Relaxed structures: P63/mmc WS2(0001) on P63/mmc AgAlO2(10-10)

8 cells of WS2(0001) on 2 of AgAlO2(10-10), with [1-100] along [1-210]; the film is strained by +4.6% and −3.5% in the plane and +0.5% along its normal. The learned potential PET-MAD placed the film on the substrate, for up to three pairs of terminations. DFT then relaxed up to 6 Å on each side of the interface, with the rest of the substrate held and the rest of the film rigid, and the same atoms of each slab alone.

The interface (32 Ag, 32 Al, 64 O, 64 S and 32 W atoms), relaxed in r2SCAN+rVV10:
224
Lattice="5.7384 0 0 0 12.2236 0 0 0 57.6" pbc="T T F"
Ag 0.002 3.053 7.011
Ag 2.872 3.053 7.011
O 2.868 0.948 7.192
O 5.737 0.948 7.192
O 2.867 5.158 7.192
O 5.737 5.158 7.192
Al 1.434 0.211 8.029
Al 4.303 0.211 8.029
Al 1.434 5.895 8.028
Al 4.303 5.895 8.028
O 2.868 7.041 8.73
O 5.737 7.041 8.73
Ag 0.001 9.167 8.732
Ag 2.87 9.167 8.732
O 2.868 11.29 8.732
O 5.737 11.29 8.732
Ag 1.435 3.055 9.608
Ag 4.304 3.055 9.608
O 1.435 0.957 9.717
O 4.304 0.957 9.717
O 1.434 5.152 9.717
O 4.303 5.152 9.717
Al 0 6.134 10.481
Al 2.869 6.134 10.481
Al 0 12.2 10.481
Al 2.869 12.2 10.481
O 1.435 7.079 11.297
O 4.304 7.079 11.297
Ag 1.436 9.167 11.268
Ag 4.305 9.167 11.268
O 1.434 11.254 11.297
O 4.303 11.254 11.297
O 0 0.942 12.138
O 2.869 0.942 12.138
Ag 0.001 3.056 12.114
Ag 2.87 3.056 12.114
O 0 5.169 12.138
O 2.869 5.169 12.138
Al 1.435 0 12.959
Al 4.304 0 12.959
Al 1.435 6.112 12.959
Al 4.304 6.112 12.959
O 0 7.065 13.788
O 2.869 7.065 13.788
Ag 0 9.168 13.788
Ag 2.869 9.168 13.788
O 0 11.27 13.788
O 2.869 11.27 13.788
O 1.435 0.954 14.616
O 4.304 0.954 14.616
Ag 1.435 3.056 14.616
Ag 4.304 3.056 14.616
O 1.435 5.158 14.616
O 4.304 5.158 14.616
Al 0 0 15.444
Al 2.869 0 15.444
Al 0 6.112 15.444
Al 2.869 6.112 15.444
O 1.435 7.065 16.272
O 4.304 7.065 16.272
Ag 1.435 9.168 16.272
Ag 4.304 9.168 16.272
O 1.435 11.27 16.272
O 4.304 11.27 16.272
O 0 0.954 17.101
O 2.869 0.954 17.101
Ag 0 3.056 17.101
Ag 2.869 3.056 17.101
O 0 5.158 17.101
O 2.869 5.158 17.101
Al 1.435 0 17.929
Al 4.304 0 17.929
Al 1.435 6.112 17.929
Al 4.304 6.112 17.929
O 0 7.065 18.757
O 2.869 7.065 18.757
Ag 0 9.168 18.757
Ag 2.869 9.168 18.757
O 0 11.27 18.757
O 2.869 11.27 18.757
O 1.435 0.954 19.585
O 4.304 0.954 19.585
Ag 1.435 3.056 19.585
Ag 4.304 3.056 19.585
O 1.435 5.158 19.585
O 4.304 5.158 19.585
Al 0 0 20.414
Al 2.869 0 20.414
Al 0 6.112 20.414
Al 2.869 6.112 20.414
O 1.436 7.055 21.24
O 4.305 7.055 21.24
O 1.435 11.28 21.24
O 4.305 11.28 21.24
Ag 1.437 9.168 21.258
Ag 4.305 9.168 21.257
O 0.002 0.968 22.082
O 2.871 0.969 22.082
Ag 0.002 3.056 22.117
Ag 2.871 3.056 22.117
O 0.002 5.143 22.082
O 2.871 5.143 22.081
Al 1.437 0.025 22.889
Al 4.306 0.025 22.889
Al 1.437 6.087 22.889
Al 4.306 6.086 22.889
O 0.003 7.07 23.664
O 2.873 7.069 23.663
O 0.003 11.265 23.664
O 2.873 11.266 23.663
Ag 0.002 9.168 23.763
Ag 2.874 9.167 23.766
O 1.438 0.944 24.64
O 4.308 0.945 24.638
O 1.438 5.166 24.639
O 4.308 5.166 24.638
Ag 1.438 3.055 24.678
Ag 4.307 3.055 24.677
Al 0.006 6.307 25.334
Al 2.875 6.306 25.334
Al 0.006 12.028 25.334
Al 2.875 12.028 25.334
O 1.442 7.054 26.165
O 4.31 7.051 26.166
O 1.442 11.28 26.165
O 4.31 11.282 26.165
Ag 1.446 9.167 26.326
Ag 4.308 9.167 26.35
S 2.912 1.51 28.833
S 0.04 3.056 28.828
S 2.912 4.603 28.834
S 0.047 6.124 28.868
S 2.918 7.657 28.897
S 0.048 9.168 28.905
S 2.918 10.679 28.897
S 0.046 12.212 28.867
W 1.934 0 30.421
W 4.806 1.528 30.4
W 1.937 3.056 30.383
W 4.806 4.585 30.4
W 1.934 6.113 30.421
W 4.803 7.635 30.445
W 4.803 10.701 30.445
W 1.942 9.168 30.466
S 0.052 3.056 31.947
S 0.045 0.019 31.981
S 2.915 1.541 31.954
S 2.915 4.571 31.954
S 0.045 6.093 31.981
S 2.915 7.624 32.006
S 0.039 9.168 32.007
S 2.915 10.712 32.005
S 1.881 0.001 35.094
S 4.75 1.529 35.094
S 1.881 3.057 35.094
S 4.75 4.585 35.094
S 1.881 6.113 35.094
S 4.75 7.641 35.094
S 1.881 9.169 35.094
S 4.75 10.697 35.094
W 5.724 0.002 36.652
W 2.855 1.53 36.652
W 5.724 3.058 36.652
W 2.855 4.586 36.652
W 5.724 6.114 36.652
W 2.855 7.642 36.652
W 5.724 9.17 36.652
W 2.855 10.698 36.652
S 1.881 0.002 38.21
S 4.75 1.53 38.21
S 1.881 3.058 38.21
S 4.75 4.586 38.21
S 1.881 6.114 38.21
S 4.75 7.642 38.21
S 1.881 9.17 38.21
S 4.75 10.698 38.21
S 5.725 0.003 41.331
S 2.856 1.531 41.331
S 5.725 3.059 41.331
S 2.856 4.587 41.331
S 5.725 6.115 41.331
S 2.856 7.643 41.331
S 5.725 9.171 41.331
S 2.856 10.699 41.331
W 1.881 0.002 42.889
W 4.751 1.53 42.889
W 1.881 3.058 42.889
W 4.751 4.586 42.889
W 1.881 6.114 42.889
W 4.751 7.642 42.889
W 1.881 9.17 42.889
W 4.751 10.698 42.889
S 5.723 0.002 44.448
S 2.854 1.53 44.448
S 5.723 3.058 44.448
S 2.854 4.586 44.448
S 5.723 6.114 44.448
S 2.854 7.642 44.448
S 5.723 9.17 44.448
S 2.854 10.698 44.448
S 4.725 1.524 47.52
S 1.856 3.052 47.52
S 4.725 4.58 47.52
S 1.856 6.108 47.52
S 4.725 7.636 47.52
S 1.856 9.164 47.52
S 4.725 10.692 47.52
S 1.856 12.22 47.52
W 2.831 1.524 49.077
W 5.7 3.052 49.077
W 2.831 4.58 49.077
W 5.7 6.108 49.077
W 2.831 7.636 49.077
W 5.7 9.164 49.077
W 2.831 10.691 49.077
W 5.7 12.219 49.077
S 4.73 1.524 50.636
S 1.861 3.051 50.636
S 4.73 4.579 50.636
S 1.861 6.107 50.636
S 4.73 7.635 50.636
S 1.861 9.163 50.636
S 4.73 10.691 50.636
S 1.861 12.219 50.636

The strained slab of P63/mmc WS2(0001) alone (64 S and 32 W atoms), relaxed in r2SCAN+rVV10:
96
Lattice="5.7384 0 0 0 12.2236 0 0 0 35.84" pbc="T T F"
S 2.939 1.526 7.041
S 0.069 3.054 7.041
S 2.939 4.581 7.041
S 0.069 6.109 7.041
S 2.939 7.637 7.041
S 0.069 9.165 7.041
S 2.939 10.693 7.041
S 0.069 12.221 7.041
W 4.829 1.526 8.597
W 1.96 3.054 8.597
W 4.829 4.582 8.597
W 1.96 6.11 8.597
W 4.829 7.638 8.597
W 1.96 9.165 8.597
W 4.829 10.694 8.597
W 1.96 12.221 8.597
S 2.938 1.525 10.154
S 0.069 3.054 10.154
S 2.938 4.581 10.154
S 0.069 6.109 10.154
S 2.938 7.637 10.154
S 0.069 9.165 10.154
S 2.938 10.693 10.154
S 0.069 12.221 10.154
S 4.808 1.522 13.241
S 1.939 3.05 13.241
S 4.808 4.578 13.241
S 1.939 6.106 13.241
S 4.808 7.634 13.241
S 1.939 9.162 13.241
S 4.808 10.69 13.241
S 1.939 12.217 13.241
W 2.913 1.523 14.8
W 0.044 3.051 14.8
W 2.913 4.579 14.8
W 0.044 6.106 14.8
W 2.913 7.634 14.8
W 0.044 9.162 14.8
W 2.913 10.69 14.8
W 0.044 12.218 14.8
S 4.809 1.522 16.358
S 1.94 3.05 16.358
S 4.809 4.578 16.358
S 1.94 6.106 16.358
S 4.809 7.634 16.358
S 1.94 9.162 16.358
S 4.809 10.69 16.358
S 1.94 12.218 16.358
S 2.914 1.523 19.478
S 0.045 3.051 19.478
S 2.914 4.579 19.478
S 0.045 6.107 19.478
S 2.914 7.635 19.478
S 0.045 9.163 19.478
S 2.914 10.691 19.478
S 0.045 12.219 19.478
W 4.809 1.523 21.037
W 1.94 3.051 21.037
W 4.809 4.579 21.037
W 1.94 6.107 21.037
W 4.809 7.635 21.037
W 1.94 9.162 21.037
W 4.809 10.69 21.037
W 1.94 12.218 21.037
S 2.912 1.523 22.595
S 0.043 3.051 22.595
S 2.912 4.579 22.595
S 0.043 6.106 22.595
S 2.912 7.635 22.595
S 0.043 9.162 22.595
S 2.912 10.69 22.595
S 0.043 12.218 22.595
S 4.784 1.517 25.667
S 1.915 3.045 25.667
S 4.784 4.572 25.667
S 1.915 6.101 25.667
S 4.784 7.628 25.667
S 1.915 9.156 25.667
S 4.784 10.684 25.667
S 1.915 12.212 25.667
W 2.889 1.516 27.225
W 0.02 3.044 27.225
W 2.889 4.572 27.225
W 0.02 6.1 27.225
W 2.889 7.628 27.225
W 0.02 9.156 27.225
W 2.889 10.684 27.225
W 0.02 12.212 27.225
S 4.788 1.516 28.784
S 1.919 3.044 28.784
S 4.788 4.572 28.784
S 1.919 6.1 28.784
S 4.788 7.628 28.784
S 1.919 9.156 28.784
S 4.788 10.684 28.784
S 1.919 12.212 28.784
